Relaxed surfaces of CuO2Rb3F2 (Pmma)

Miller indices refer to the conventional cell with roughly a = 5.4 Å, b = 5.5 Å, c = 10.6 Å. A slab's termination, or an adsorbate's site, needn't be the most stable one. Unless it was free, the lattice is the bulk crystal's, which may come from another functional.

A (001) slab (2 Cu, 4 F, 4 O and 6 Rb atoms), relaxed in r2SCAN+rVV10 with the first 7 atoms held:
16
Lattice="5.3679 0 0 0 5.4088 0 0 0 25.227" pbc="T T F"
F 0 4.057 10.695
Rb 2.684 4.057 10.89
F 2.684 1.352 11.241
Rb 0 1.352 11.368
Rb 2.684 1.352 13.865
O 0 0.036 14.356
O 0 2.669 14.356
Rb 0 4.057 8.025
F 2.684 4.057 8.165
Rb 2.684 1.352 8.377
F 0 1.352 8.486
Cu 0 4.057 15.531
Cu 0 1.352 15.611
O 0 2.739 16.786
O 0 5.374 16.786
Rb 2.684 4.057 17.454

A (001) slab (2 Cu, 4 F, 4 O and 6 Rb atoms), relaxed in r2SCAN+rVV10:
16
Lattice="5.3679 0 0 0 5.4088 0 0 0 25.6533" pbc="T T F"
Rb 2.684 4.057 7.709
F 0 4.057 7.872
F 2.684 1.352 8.497
Rb 0 1.352 8.757
Rb 2.684 1.352 11.112
O 0 0.039 11.612
O 0 2.666 11.612
Cu 0 4.057 12.782
Cu 0 1.352 12.871
O 0 2.743 14.041
O 0 5.37 14.041
Rb 2.684 4.057 14.541
Rb 0 4.057 16.896
F 2.684 4.057 17.156
F 0 1.352 17.782
Rb 2.684 1.352 17.944
